Relaxed structures from a DFT study of these cases:
- a Si vacancy with added 2 H near the interface of SiO2 on 4H-SiC(11-20)
- a Si vacancy near the interface of SiO2 on 4H-SiC(11-20)

They can include metastable forms and reference structures, such as a clean host or a free molecule. Learned potentials proposed many of the starting structures, and made any amorphous part.

A periodic cell (C80H4O57Si105, charge -2), relaxed in r2SCAN:
246
Lattice="10.6618 0 0 0 10.0772 0 0.455 0.5969 26.1351" pbc="T T T"
C 8.09 2.106 0.525
Si 2.793 0.144 0.628
C 2.812 2.068 0.582
C 6.406 9.51 0.623
Si 8.107 0.202 0.723
Si 4.557 5.179 0.733
C 4.539 7.068 0.662
C 10.037 7.212 0.741
Si 6.331 7.614 0.671
Si 1.006 2.622 0.771
Si 6.316 2.715 0.778
C 0.919 4.519 0.784
C 6.323 4.587 0.821
Si 9.907 5.341 0.799
C 1.075 9.503 0.76
Si 1.163 7.657 0.895
Si 5.435 0.138 2.174
Si 0.114 0.158 2.235
Si 3.682 2.656 2.195
Si 9.007 2.718 2.151
C 3.67 4.54 2.245
C 7.257 7.096 2.222
Si 9.034 7.759 2.244
C 3.661 9.605 2.196
C 9.002 9.646 2.231
C 0.106 2.043 2.26
C 5.448 2.026 2.258
C 9.014 4.61 2.277
Si 1.896 5.148 2.306
Si 7.234 5.212 2.322
Si 3.705 7.7 2.262
C 1.968 7.02 2.373
C 2.779 2.045 3.739
C 8.119 2.075 3.721
C 6.344 9.602 3.725
Si 2.787 0.153 3.76
Si 8.115 0.182 3.771
Si 0.997 2.666 3.806
Si 6.336 2.669 3.795
C 1.002 4.548 3.829
C 6.335 4.559 3.818
Si 4.561 5.184 3.801
Si 9.895 5.199 3.829
C 4.597 7.085 3.778
C 9.901 7.101 3.785
Si 1.022 7.704 3.838
Si 6.365 7.718 3.777
C 1.014 9.594 3.765
Si 0.12 0.152 5.323
Si 5.45 0.152 5.298
C 0.114 2.043 5.324
C 5.449 2.045 5.315
Si 3.669 2.668 5.308
Si 9.003 2.68 5.31
C 3.671 4.557 5.325
C 9.004 4.566 5.346
C 7.238 7.089 5.31
Si 3.684 7.706 5.326
Si 9.009 7.717 5.332
C 3.674 9.596 5.292
C 8.999 9.61 5.301
Si 1.895 5.185 5.372
Si 7.226 5.192 5.357
C 1.906 7.082 5.352
C 2.78 2.043 6.833
C 8.112 2.054 6.839
C 4.568 7.081 6.845
C 1.006 9.594 6.849
C 6.337 9.599 6.829
Si 8.113 0.16 6.855
Si 1.002 2.672 6.88
Si 6.334 2.674 6.87
C 1.006 4.559 6.899
C 6.337 4.561 6.872
Si 4.558 5.184 6.882
Si 9.893 5.191 6.905
C 9.896 7.089 6.854
Si 1.013 7.703 6.891
Si 6.342 7.709 6.858
Si 2.782 10.226 6.851
C 5.445 2.046 8.391
C 10.777 2.045 8.398
Si 3.665 2.667 8.393
Si 9.006 2.684 8.405
C 3.664 4.55 8.4
C 9.005 4.566 8.433
Si 7.224 5.188 8.433
C 1.9 7.075 8.404
C 7.231 7.086 8.377
Si 3.67 7.697 8.395
Si 9.008 7.709 8.403
C 3.67 9.589 8.375
C 8.998 9.603 8.38
Si 5.443 10.232 8.387
Si 10.778 10.23 8.405
Si 1.89 5.178 8.487
C 2.775 2.029 9.905
C 8.111 2.07 9.926
Si 6.334 2.689 9.948
C 6.326 4.566 9.944
C 4.562 7.067 9.902
C 9.905 7.084 9.912
Si 6.331 7.71 9.915
C 1.002 9.581 9.922
C 6.329 9.602 9.908
Si 2.772 10.213 9.93
Si 8.108 10.242 9.928
Si 0.998 2.683 9.963
C 1.022 4.554 10.026
Si 4.547 5.169 9.959
Si 9.929 5.189 10.004
Si 1.019 7.683 9.959
Si 3.673 2.645 11.444
C 7.238 7.101 11.417
Si 3.659 7.66 11.443
Si 9.007 7.702 11.445
C 8.99 9.589 11.442
C 5.447 2.033 11.47
C 10.752 2.008 11.465
Si 9.02 2.72 11.466
C 3.691 4.509 11.493
C 9.036 4.625 11.546
Si 7.283 5.218 11.515
C 1.898 7.041 11.469
C 3.666 9.557 11.452
Si 5.427 10.228 11.456
Si 10.764 10.215 11.463
Si 1.898 5.079 11.854
C 2.756 1.965 12.904
Si 1.057 2.768 12.918
C 9.231 5.436 12.895
C 9.826 6.908 12.946
C 4.64 7.017 12.909
Si 6.376 7.731 12.944
C 8.085 2.034 12.963
Si 6.333 2.679 13.025
C 6.367 4.541 12.992
Si 4.614 5.125 12.991
Si 1.03 7.638 13.007
C 0.967 9.55 12.99
C 6.302 9.621 12.983
Si 2.749 10.18 12.99
Si 8.084 10.222 12.97
C 9.064 4.666 14.238
Si 9.023 2.8 14.328
Si 2.166 5.438 14.311
Si 3.569 2.585 14.42
Si 7.323 5.309 14.398
Si 3.867 7.697 14.406
C 9.006 9.548 14.435
C 10.747 2.052 14.494
C 7.255 7.17 14.494
Si 9.013 7.688 14.451
C 3.739 9.533 14.495
Si 10.708 10.23 14.468
C 5.37 2.03 14.565
C 3.793 4.474 14.567
C 2.092 7.284 14.561
Si 5.46 10.225 14.577
O 0.989 4.928 15.314
H 8.511 9.895 15.349
H 2.894 2.094 15.634
Si 10.109 5.321 15.607
O 9.802 6.93 15.731
O 6.468 5.027 15.811
O 4.759 7.274 15.757
O 3.088 9.521 15.836
O 6.212 9.467 15.841
O 0.391 2.391 15.922
O 8.494 2.482 15.878
O 5.523 2.68 15.879
Si 5.047 4.275 15.947
Si 6.303 7.813 15.95
O 0.578 9.527 15.857
Si 1.796 8.463 15.951
Si 9.763 2.894 16.819
O 9.784 4.519 17.005
O 4.41 4.608 17.404
O 6.941 7.488 17.429
O 1.662 7.651 17.351
O 9.692 2.227 18.271
Si 1.741 7.805 18.937
Si 7.174 8.127 18.895
Si 4.579 4.284 18.952
O 8.619 8.879 18.967
O 3.321 8.025 19.245
O 5.874 9.069 19.163
O 4.063 2.804 19.284
O 6.132 4.363 19.381
O 0.656 8.935 19.376
O 3.704 10.428 19.636
Si 9.338 2.182 19.831
O 1.402 6.482 19.83
O 3.742 5.301 19.872
Si 4.42 9.026 19.858
Si 9.848 9.248 19.973
O 7.785 2.48 20.131
O 7.213 7.092 20.14
Si 3.322 1.762 20.231
O 1.734 2.036 20.23
O 9.719 0.721 20.36
Si 6.892 3.71 20.646
O 10.184 3.247 20.709
Si 2.477 5.713 20.774
Si 0.999 3.006 21.293
O 7.759 4.873 21.343
O 1.754 4.425 21.417
O 9.728 8.489 21.39
O 4.616 8.663 21.425
Si 7.194 6.361 21.577
O 3.723 1.806 21.797
O 5.838 3.241 21.759
O 3.041 6.619 22.003
O 5.679 6.37 22.167
Si 4.426 7.375 22.382
Si 5.005 2.219 22.667
O 8.139 7.014 22.715
O 1.004 2.313 22.771
Si 8.993 8.378 22.812
O 5.887 0.924 22.997
O 7.976 9.583 23.14
Si 7.178 0.664 23.935
O 8.066 2.025 23.935
O 4.406 7.883 23.913
O 4.533 2.913 24.035
O 10.131 8.288 23.965
O 10.031 3.766 24.051
Si 0.851 3.129 24.159
O 2.218 4.015 24.339
O 7.585 4.558 24.439
Si 8.635 3.299 24.76
Si 3.63 3.66 25.13
Si 3.954 8.337 25.387
Si 10.292 8.971 25.416
O 6.463 10.466 25.389
O 4.305 5.09 25.538
Si 7.755 5.784 25.519
O 7.436 7.407 25.467
O 0.957 9.946 25.531
O 3.86 9.977 25.482
O 9.137 10.106 25.53
O 0.755 2.441 25.626
H 6.006 2.881 25.742
O 9.366 5.638 25.691
O 2.462 7.733 25.704
H 1.902 5.518 26.053

A periodic cell (C80H4O57Si105, charge -2), relaxed in r2SCAN:
246
Lattice="10.6618 0 0 0 10.0772 0 0.455 0.5969 26.1351" pbc="T T T"
C 8.094 2.115 0.51
Si 2.796 0.155 0.614
C 2.815 2.079 0.573
C 4.543 7.079 0.648
C 6.41 9.52 0.607
Si 8.111 0.212 0.707
Si 4.562 5.189 0.713
C 10.041 7.223 0.727
Si 6.335 7.624 0.656
C 1.077 9.515 0.745
Si 1.01 2.635 0.762
Si 6.32 2.725 0.761
C 0.924 4.532 0.766
C 6.328 4.598 0.802
Si 9.911 5.353 0.776
Si 1.166 7.671 0.88
Si 9.01 2.731 2.133
Si 0.118 0.173 2.22
Si 5.439 0.151 2.158
C 5.452 2.04 2.244
C 0.11 2.057 2.25
Si 3.686 2.67 2.181
C 3.674 4.554 2.227
C 7.261 7.109 2.208
Si 3.71 7.714 2.246
Si 9.038 7.772 2.228
C 3.665 9.618 2.183
C 9.005 9.66 2.216
C 9.017 4.622 2.252
Si 1.901 5.163 2.284
Si 7.239 5.224 2.302
C 1.973 7.034 2.359
Si 2.791 0.169 3.746
C 2.783 2.061 3.727
C 8.122 2.09 3.705
C 6.347 9.617 3.711
Si 8.119 0.197 3.755
Si 1 2.682 3.793
Si 6.34 2.683 3.779
C 1.006 4.564 3.807
C 6.338 4.574 3.798
Si 4.566 5.2 3.78
Si 9.898 5.214 3.801
C 4.602 7.101 3.762
C 9.905 7.117 3.767
Si 1.026 7.72 3.82
Si 6.37 7.733 3.762
C 1.018 9.611 3.752
Si 0.123 0.171 5.31
Si 5.455 0.169 5.285
C 0.116 2.062 5.315
C 5.452 2.062 5.301
Si 3.672 2.685 5.294
Si 9.004 2.697 5.293
C 3.675 4.575 5.304
C 9.006 4.583 5.311
Si 1.9 5.204 5.343
Si 7.23 5.208 5.334
C 1.912 7.101 5.335
C 7.243 7.106 5.295
Si 3.69 7.725 5.309
Si 9.015 7.735 5.313
C 3.678 9.615 5.28
C 9.003 9.627 5.285
Si 2.787 0.17 6.839
Si 8.119 0.176 6.842
C 2.782 2.064 6.822
C 8.114 2.07 6.824
C 4.575 7.103 6.83
C 9.905 7.108 6.833
Si 6.351 7.728 6.845
C 1.01 9.619 6.839
C 6.342 9.617 6.818
Si 1.003 2.69 6.871
Si 6.337 2.689 6.857
C 1.008 4.578 6.863
C 6.339 4.578 6.852
Si 4.564 5.206 6.858
Si 9.895 5.21 6.863
Si 1.017 7.729 6.871
C 5.444 2.065 8.38
C 10.777 2.071 8.401
Si 3.666 2.69 8.382
Si 8.999 2.701 8.396
C 3.662 4.578 8.375
C 9.014 4.585 8.371
Si 1.888 5.209 8.422
Si 7.237 5.204 8.404
C 1.908 7.107 8.388
C 7.243 7.104 8.364
Si 3.683 7.727 8.379
Si 9.019 7.728 8.387
C 3.674 9.616 8.366
C 9.006 9.618 8.363
Si 5.451 10.249 8.38
Si 10.779 10.255 8.398
C 2.774 2.063 9.9
C 8.106 2.058 9.91
Si 6.338 2.696 9.939
C 6.318 4.579 9.909
Si 4.564 5.204 9.922
C 4.585 7.1 9.884
C 9.917 7.105 9.894
Si 1.02 7.732 9.939
Si 6.362 7.725 9.915
C 1.004 9.627 9.926
C 6.337 9.615 9.903
Si 2.78 10.248 9.924
Si 8.115 10.253 9.916
Si 0.995 2.703 9.973
C 1.008 4.584 9.955
Si 9.884 5.21 9.978
Si 3.66 2.691 11.443
C 8.917 4.55 11.352
C 3.688 4.569 11.448
C 1.941 7.112 11.441
C 7.27 7.102 11.422
Si 3.703 7.713 11.425
C 3.678 9.605 11.446
C 8.998 9.618 11.43
C 5.437 2.064 11.472
C 10.762 2.097 11.52
Si 8.988 2.736 11.488
Si 1.894 5.224 11.518
Si 7.252 5.198 11.465
Si 9.062 7.698 11.459
Si 5.44 10.252 11.455
Si 10.771 10.268 11.488
C 2.733 2.042 12.918
C 4.649 7.033 12.891
C 9.994 7.238 12.949
Si 6.391 7.723 12.943
C 8.074 2.019 12.991
Si 6.337 2.685 13.035
C 6.361 4.559 13.008
Si 4.595 5.15 13.005
Si 1.073 7.717 12.998
C 1.018 9.622 13.004
C 6.302 9.617 12.979
Si 2.768 10.245 12.991
Si 8.086 10.211 12.974
Si 0.992 2.782 13.088
C 1.242 4.615 13.102
Si 3.571 2.608 14.438
Si 8.961 2.717 14.448
Si 3.862 7.679 14.392
C 8.996 9.521 14.444
C 8.973 4.504 14.548
Si 7.337 5.252 14.475
C 7.279 7.133 14.474
C 2.088 7.21 14.533
Si 9.056 7.637 14.477
C 3.731 9.523 14.479
Si 10.696 10.206 14.498
C 5.36 2.035 14.569
C 10.723 2.015 14.582
C 3.755 4.504 14.608
Si 2.004 5.323 14.606
Si 5.46 10.216 14.577
H 8.501 9.888 15.352
H 2.882 2.096 15.639
O 4.767 7.268 15.731
O 0.994 5.039 15.848
Si 10.026 5.243 15.824
O 9.727 6.874 15.811
O 6.217 9.445 15.827
O 3.059 9.487 15.806
O 5.516 2.701 15.878
O 6.427 5.062 15.86
Si 6.321 7.79 15.932
Si 1.783 8.408 15.933
O 0.556 9.459 15.865
O 8.483 2.204 15.988
O 0.361 2.395 15.993
Si 5.019 4.292 15.971
Si 9.697 2.778 16.919
O 9.649 4.39 17.212
O 1.676 7.623 17.345
O 4.371 4.601 17.425
O 6.942 7.482 17.423
O 9.709 2.047 18.348
Si 1.735 7.784 18.93
Si 7.168 8.12 18.891
Si 4.567 4.263 18.968
O 8.61 8.875 18.979
O 3.317 8.002 19.242
O 5.863 9.059 19.153
O 4.054 2.78 19.286
O 6.127 4.332 19.373
O 0.645 8.913 19.369
O 3.684 10.405 19.631
O 1.398 6.465 19.828
Si 4.411 9.009 19.849
Si 9.326 2.106 19.896
O 3.74 5.274 19.904
Si 9.842 9.21 19.994
O 7.197 7.087 20.141
Si 3.312 1.739 20.232
O 1.726 2.018 20.238
O 7.773 2.443 20.16
O 9.695 0.658 20.482
Si 6.888 3.692 20.645
O 10.164 3.2 20.745
Si 2.463 5.698 20.782
Si 0.991 2.985 21.302
O 7.752 4.863 21.333
O 1.732 4.413 21.423
O 9.729 8.394 21.383
O 4.611 8.646 21.417
Si 7.179 6.347 21.574
O 3.724 1.782 21.795
O 5.826 3.244 21.761
O 3.023 6.609 22.011
O 5.661 6.347 22.16
Si 4.415 7.361 22.375
Si 5.004 2.208 22.66
O 8.107 6.999 22.731
O 1.018 2.293 22.782
Si 8.988 8.349 22.806
O 5.899 0.918 22.982
O 7.991 9.577 23.121
Si 7.192 0.659 23.915
O 8.075 2.024 23.919
O 4.409 7.883 23.904
O 4.529 2.897 24.031
O 10.038 3.768 24.039
O 10.129 8.277 23.96
Si 0.857 3.129 24.155
O 2.221 4.02 24.332
O 7.589 4.559 24.424
Si 8.64 3.301 24.741
Si 3.633 3.663 25.118
Si 3.958 8.347 25.373
Si 10.295 8.977 25.4
O 6.471 10.468 25.37
O 4.313 5.094 25.52
Si 7.76 5.793 25.496
O 7.44 7.418 25.454
O 0.96 9.955 25.515
O 3.864 9.987 25.469
O 9.14 10.113 25.515
O 0.755 2.449 25.625
H 6.01 2.886 25.727
O 9.371 5.653 25.666
O 2.465 7.744 25.691
H 1.907 5.526 26.033

A periodic cell (C80H4O57Si105, charge +1, net moment 1 μB), relaxed in r2SCAN:
246
Lattice="10.6618 0 0 0 10.0772 0 0.455 0.5969 26.1351" pbc="T T T"
C 8.098 2.111 0.521
Si 2.799 0.153 0.618
C 2.817 2.075 0.583
C 6.413 9.516 0.611
Si 8.114 0.209 0.709
Si 4.565 5.185 0.718
C 4.546 7.074 0.658
C 10.045 7.218 0.737
Si 6.337 7.621 0.656
Si 1.013 2.628 0.763
Si 6.324 2.721 0.765
C 0.927 4.525 0.779
C 6.33 4.592 0.815
Si 9.916 5.348 0.784
C 1.082 9.509 0.755
Si 1.17 7.665 0.885
Si 9.016 2.725 2.134
Si 5.443 0.145 2.157
Si 0.12 0.166 2.221
Si 3.692 2.664 2.181
C 3.678 4.547 2.241
C 7.264 7.103 2.219
Si 3.713 7.707 2.247
Si 9.041 7.766 2.229
C 3.67 9.611 2.194
C 9.008 9.653 2.227
C 0.114 2.05 2.26
C 5.456 2.033 2.256
C 9.022 4.616 2.272
Si 1.905 5.156 2.288
Si 7.243 5.219 2.305
C 1.976 7.027 2.372
Si 2.796 0.16 3.744
C 2.789 2.052 3.74
C 8.129 2.083 3.722
C 6.352 9.61 3.723
Si 8.122 0.189 3.755
Si 1.007 2.673 3.79
Si 6.347 2.676 3.779
C 1.011 4.554 3.823
C 6.344 4.566 3.815
Si 4.572 5.192 3.78
Si 9.904 5.207 3.81
C 4.605 7.092 3.776
C 9.909 7.108 3.784
Si 1.03 7.712 3.822
Si 6.373 7.726 3.759
C 1.022 9.601 3.765
Si 0.129 0.158 5.305
Si 5.46 0.159 5.279
C 0.124 2.049 5.326
C 5.46 2.052 5.316
Si 3.681 2.674 5.289
Si 9.013 2.686 5.291
C 3.682 4.564 5.323
C 9.014 4.573 5.346
Si 1.907 5.193 5.342
Si 7.237 5.201 5.335
C 7.246 7.097 5.31
Si 3.693 7.714 5.306
Si 9.017 7.726 5.312
C 3.684 9.603 5.293
C 9.008 9.618 5.301
C 1.915 7.088 5.353
Si 8.123 0.167 6.837
C 2.792 2.049 6.836
C 8.124 2.062 6.844
C 4.577 7.089 6.847
Si 6.352 7.719 6.838
C 6.347 9.608 6.832
Si 2.795 10.232 6.832
Si 1.015 2.672 6.858
Si 6.346 2.679 6.851
C 1.016 4.562 6.887
C 6.349 4.567 6.872
Si 4.573 5.195 6.855
Si 9.904 5.202 6.879
C 9.906 7.098 6.856
Si 1.021 7.714 6.871
C 1.017 9.601 6.853
C 10.785 2.044 8.403
C 5.458 2.053 8.396
Si 3.679 2.669 8.373
Si 9.014 2.685 8.386
C 3.68 4.557 8.401
C 9.018 4.572 8.435
Si 1.909 5.191 8.416
Si 7.24 5.201 8.398
C 1.911 7.084 8.414
C 7.24 7.096 8.382
Si 3.685 7.71 8.375
Si 9.015 7.723 8.38
C 3.681 9.598 8.38
C 9.007 9.613 8.386
Si 5.457 10.237 8.37
Si 10.788 10.227 8.388
C 2.786 2.038 9.911
C 8.13 2.084 9.941
Si 1.008 2.661 9.933
Si 6.345 2.679 9.934
C 6.349 4.566 9.937
Si 4.572 5.189 9.926
C 4.574 7.081 9.908
C 9.914 7.099 9.915
Si 1.022 7.693 9.944
Si 6.349 7.724 9.904
C 1.014 9.593 9.943
C 6.342 9.614 9.918
Si 2.788 10.22 9.914
Si 8.124 10.248 9.921
C 1.012 4.544 9.968
Si 9.911 5.217 9.974
Si 3.686 2.648 11.431
C 7.253 7.105 11.432
Si 3.687 7.676 11.438
Si 9.024 7.712 11.433
C 5.451 2.047 11.482
C 10.774 2.071 11.507
Si 9.012 2.732 11.478
C 3.702 4.529 11.484
Si 1.912 5.085 11.527
Si 7.232 5.218 11.458
C 1.908 7.013 11.504
C 3.667 9.572 11.462
C 9.007 9.603 11.46
Si 5.439 10.234 11.451
Si 10.779 10.229 11.474
C 9.047 4.673 11.589
C 2.754 2.014 12.922
C 9.49 5.383 12.906
C 4.651 7.031 12.91
Si 6.387 7.745 12.947
C 8.082 2.047 12.969
Si 6.331 2.683 13.029
Si 1.069 2.767 12.981
C 6.368 4.568 13.012
Si 4.609 5.159 12.998
C 9.856 6.912 12.963
Si 1.022 7.628 13.019
C 0.981 9.544 13.013
C 6.309 9.63 12.989
Si 2.752 10.195 12.988
Si 8.088 10.231 12.977
C 9.089 4.708 14.233
Si 9.005 2.806 14.333
Si 3.898 7.715 14.402
C 9.011 9.557 14.446
C 10.742 2.096 14.54
Si 3.569 2.565 14.46
Si 7.287 5.319 14.455
C 7.255 7.172 14.504
Si 9.014 7.694 14.48
C 3.729 9.539 14.489
Si 10.714 10.234 14.487
C 5.366 2.036 14.571
C 3.786 4.484 14.624
C 2.111 7.223 14.579
Si 5.465 10.223 14.578
Si 2.268 5.455 14.895
H 8.513 9.888 15.367
O 0.963 4.926 15.602
H 2.869 2.086 15.664
Si 10.03 5.339 15.723
O 4.77 7.268 15.744
O 8.439 2.478 15.85
O 9.789 6.949 15.771
O 3.092 9.493 15.828
O 6.209 9.474 15.84
O 5.509 2.655 15.897
O 6.504 4.979 15.853
O 0.586 9.522 15.862
O 0.323 2.405 15.962
Si 5.078 4.243 16.031
Si 6.311 7.828 15.988
Si 1.796 8.46 15.999
Si 9.66 2.863 16.872
O 9.616 4.496 17.043
O 1.659 7.597 17.344
O 4.397 4.614 17.428
O 6.963 7.474 17.425
O 9.601 2.172 18.287
Si 7.18 8.109 18.923
Si 4.568 4.281 19.007
Si 1.738 7.791 18.96
O 8.618 8.867 18.957
O 5.867 9.038 19.133
O 3.314 8.05 19.196
O 3.974 2.829 19.281
O 0.637 8.916 19.331
O 6.135 4.303 19.361
O 3.746 10.443 19.602
O 1.411 6.465 19.833
Si 9.31 2.147 19.882
O 3.767 5.351 19.881
Si 4.42 9.025 19.851
Si 9.842 9.22 19.983
O 7.216 7.063 20.141
Si 3.301 1.74 20.243
O 1.707 1.968 20.239
O 7.762 2.439 20.182
O 9.721 0.69 20.379
O 10.186 3.231 20.689
Si 6.876 3.687 20.671
Si 2.482 5.7 20.797
Si 0.996 2.971 21.293
O 7.747 4.854 21.343
O 1.782 4.38 21.38
O 9.733 8.442 21.382
O 4.6 8.645 21.407
Si 7.191 6.344 21.595
O 3.712 1.777 21.799
O 5.786 3.25 21.754
O 3.028 6.611 22.021
O 5.67 6.361 22.161
Si 4.421 7.368 22.387
Si 4.992 2.201 22.673
O 8.137 7.001 22.724
O 0.996 2.301 22.774
Si 8.998 8.363 22.814
O 5.899 0.92 22.978
O 7.991 9.579 23.125
Si 7.189 0.66 23.92
O 8.073 2.024 23.926
O 4.417 7.891 23.909
O 4.529 2.891 24.043
O 10.036 3.772 24.045
O 10.143 8.282 23.96
Si 0.851 3.128 24.159
O 2.219 4.013 24.334
O 7.585 4.559 24.433
Si 8.639 3.302 24.744
Si 3.631 3.662 25.123
Si 3.961 8.346 25.38
Si 10.303 8.975 25.404
O 6.472 10.465 25.377
O 4.311 5.09 25.532
Si 7.762 5.789 25.505
O 7.444 7.413 25.461
O 0.969 9.949 25.529
O 3.87 9.985 25.48
O 9.147 10.109 25.524
O 0.754 2.445 25.63
H 6.008 2.875 25.739
O 9.371 5.641 25.686
O 2.472 7.735 25.703
H 1.909 5.522 26.045

A periodic cell (C80H4O57Si105, charge +1, net moment 1 μB), relaxed in r2SCAN:
246
Lattice="10.6618 0 0 0 10.0772 0 0.455 0.5969 26.1351" pbc="T T T"
C 8.102 2.116 0.525
Si 2.802 0.159 0.62
C 2.82 2.08 0.589
C 6.416 9.521 0.613
Si 8.117 0.214 0.712
Si 4.57 5.189 0.718
C 4.55 7.079 0.657
C 10.048 7.222 0.743
Si 6.341 7.625 0.659
Si 1.016 2.634 0.767
Si 6.328 2.726 0.767
C 0.93 4.531 0.783
C 6.335 4.597 0.819
Si 9.92 5.353 0.789
C 1.085 9.514 0.758
Si 1.174 7.67 0.886
Si 9.018 2.73 2.136
Si 0.123 0.172 2.223
Si 5.446 0.15 2.159
Si 3.695 2.669 2.184
C 3.683 4.553 2.243
C 7.267 7.108 2.224
Si 3.717 7.713 2.248
Si 9.044 7.771 2.235
C 3.672 9.617 2.197
C 9.011 9.658 2.232
C 5.46 2.038 2.26
C 0.116 2.055 2.263
C 9.025 4.621 2.278
Si 1.909 5.162 2.289
Si 7.247 5.224 2.309
C 1.98 7.033 2.375
Si 2.798 0.166 3.746
C 2.792 2.058 3.744
C 8.132 2.087 3.726
C 6.354 9.615 3.728
Si 8.125 0.194 3.758
Si 1.01 2.678 3.792
Si 6.349 2.681 3.782
C 1.015 4.56 3.823
C 6.348 4.571 3.82
Si 4.576 5.198 3.783
Si 9.909 5.212 3.815
C 4.609 7.098 3.78
C 9.912 7.113 3.795
Si 1.033 7.718 3.824
Si 6.377 7.731 3.764
C 1.025 9.607 3.767
Si 0.131 0.165 5.306
Si 5.461 0.165 5.283
C 0.126 2.056 5.329
C 5.462 2.057 5.32
Si 3.683 2.68 5.291
Si 9.015 2.691 5.294
C 3.686 4.571 5.325
Si 1.911 5.199 5.34
Si 7.241 5.205 5.341
C 7.25 7.102 5.318
Si 3.696 7.721 5.309
Si 9.02 7.731 5.325
C 3.686 9.609 5.297
C 9.011 9.621 5.307
C 9.018 4.578 5.352
C 1.918 7.095 5.356
Si 2.796 0.163 6.835
Si 8.124 0.169 6.84
C 2.793 2.057 6.839
C 8.124 2.064 6.845
Si 6.355 7.724 6.844
C 6.348 9.612 6.838
Si 1.015 2.681 6.86
Si 6.347 2.682 6.855
C 1.022 4.569 6.881
C 6.354 4.572 6.879
Si 4.58 5.2 6.858
Si 9.909 5.203 6.886
C 4.582 7.096 6.852
C 9.91 7.1 6.882
Si 1.026 7.723 6.873
C 1.017 9.61 6.855
C 5.456 2.058 8.4
C 10.782 2.058 8.407
Si 3.678 2.678 8.376
Si 9.009 2.686 8.388
C 3.695 4.568 8.404
C 9.018 4.575 8.444
Si 1.917 5.199 8.404
Si 7.242 5.2 8.409
C 1.914 7.096 8.413
C 7.243 7.096 8.393
Si 3.691 7.719 8.378
Si 9.013 7.725 8.407
C 3.68 9.606 8.384
C 9.009 9.61 8.391
Si 5.455 10.241 8.375
Si 10.786 10.244 8.385
C 2.779 2.05 9.908
C 8.112 2.06 9.927
Si 1.008 2.676 9.943
Si 6.335 2.679 9.942
C 1.026 4.565 9.937
Si 4.574 5.192 9.947
C 4.579 7.088 9.918
Si 1.024 7.731 9.93
Si 6.359 7.721 9.913
C 1.007 9.613 9.934
C 6.338 9.608 9.926
Si 2.784 10.237 9.915
Si 8.111 10.243 9.91
C 6.375 4.569 9.964
Si 9.929 5.193 9.983
C 9.923 7.093 9.983
Si 3.646 2.672 11.44
Si 3.694 7.708 11.44
C 5.423 2.059 11.484
C 10.767 2.056 11.505
Si 9.003 2.667 11.46
C 3.647 4.557 11.484
Si 1.856 5.189 11.486
Si 7.299 5.186 11.494
C 1.884 7.091 11.476
C 7.283 7.088 11.46
Si 9.019 7.767 11.471
C 3.662 9.595 11.466
C 9 9.626 11.462
Si 5.428 10.247 11.455
Si 10.777 10.256 11.461
C 9.135 4.569 11.602
C 2.713 2.034 12.927
C 9.937 4.791 12.93
C 4.635 7.026 12.902
Si 6.363 7.735 12.943
C 8.063 2.036 12.971
Si 6.312 2.676 13.033
C 0.866 4.614 13.012
C 6.365 4.555 12.998
Si 4.583 5.148 12.999
Si 1.152 7.799 13.02
C 0.981 9.628 13.017
C 6.292 9.623 12.989
Si 2.767 10.235 13.002
Si 8.061 10.239 12.978
Si 0.981 2.704 13.06
C 9.154 4.602 14.251
Si 8.97 2.716 14.393
Si 7.333 5.279 14.409
C 7.293 7.143 14.446
Si 3.864 7.67 14.408
Si 9.026 7.736 14.383
C 8.992 9.567 14.434
Si 3.553 2.59 14.453
C 2.051 7.199 14.531
C 3.713 9.507 14.498
Si 10.694 10.228 14.534
C 5.343 2.033 14.568
C 10.7 2.027 14.595
C 3.704 4.496 14.569
Si 1.95 5.305 14.558
Si 5.445 10.213 14.59
H 8.491 9.852 15.368
H 2.849 2.082 15.646
O 9.829 6.931 15.584
Si 10.055 5.304 15.746
O 4.801 7.234 15.712
O 0.99 5.024 15.83
O 6.497 4.968 15.781
O 3.062 9.439 15.829
O 6.224 9.442 15.821
O 8.384 2.4 15.902
O 5.441 2.692 15.879
O 0.557 9.469 15.875
O 10.935 2.447 16.001
Si 5.016 4.299 15.974
Si 6.338 7.798 15.963
Si 1.765 8.394 15.987
Si 9.596 2.878 16.905
O 9.491 4.517 17.05
O 1.632 7.563 17.345
O 4.431 4.661 17.416
O 7 7.45 17.398
O 9.571 2.207 18.328
Si 7.188 8.089 18.905
Si 4.578 4.297 18.985
Si 1.729 7.775 18.952
O 8.618 8.861 18.951
O 5.863 8.999 19.098
O 3.299 8.069 19.18
O 3.945 2.86 19.262
O 0.629 8.902 19.33
O 6.142 4.28 19.364
O 3.795 10.464 19.579
O 1.42 6.457 19.842
Si 4.421 9.024 19.829
Si 9.305 2.147 19.922
O 3.798 5.373 19.877
Si 9.841 9.214 19.982
O 7.226 7.053 20.132
Si 3.311 1.747 20.222
O 1.71 1.942 20.242
O 7.759 2.424 20.246
O 9.722 0.681 20.385
O 10.195 3.221 20.727
Si 6.869 3.687 20.689
Si 2.504 5.694 20.791
Si 1.017 2.958 21.297
O 1.818 4.36 21.366
O 7.747 4.856 21.35
O 9.729 8.438 21.382
O 4.599 8.646 21.388
Si 7.195 6.347 21.593
O 3.721 1.779 21.782
O 5.775 3.275 21.778
O 3.036 6.605 22.023
O 5.677 6.374 22.162
Si 4.422 7.376 22.379
Si 4.986 2.204 22.673
O 8.137 7.004 22.727
O 1.021 2.299 22.786
Si 8.999 8.364 22.816
O 5.901 0.925 22.978
O 7.992 9.581 23.132
Si 7.188 0.664 23.92
O 8.074 2.027 23.931
O 4.415 7.906 23.901
O 10.04 3.77 24.046
O 10.143 8.285 23.964
O 4.514 2.874 24.05
Si 0.858 3.13 24.162
O 2.218 4.026 24.345
O 7.59 4.562 24.437
Si 8.644 3.304 24.745
Si 3.631 3.665 25.126
Si 3.964 8.352 25.376
Si 10.305 8.979 25.407
O 6.473 10.469 25.38
O 4.319 5.091 25.533
Si 7.768 5.793 25.508
O 7.451 7.417 25.467
O 0.973 9.952 25.532
O 3.872 9.991 25.484
O 9.152 10.113 25.53
O 0.758 2.449 25.636
H 6.011 2.881 25.741
O 9.377 5.644 25.689
O 2.477 7.74 25.706
H 1.91 5.526 26.047
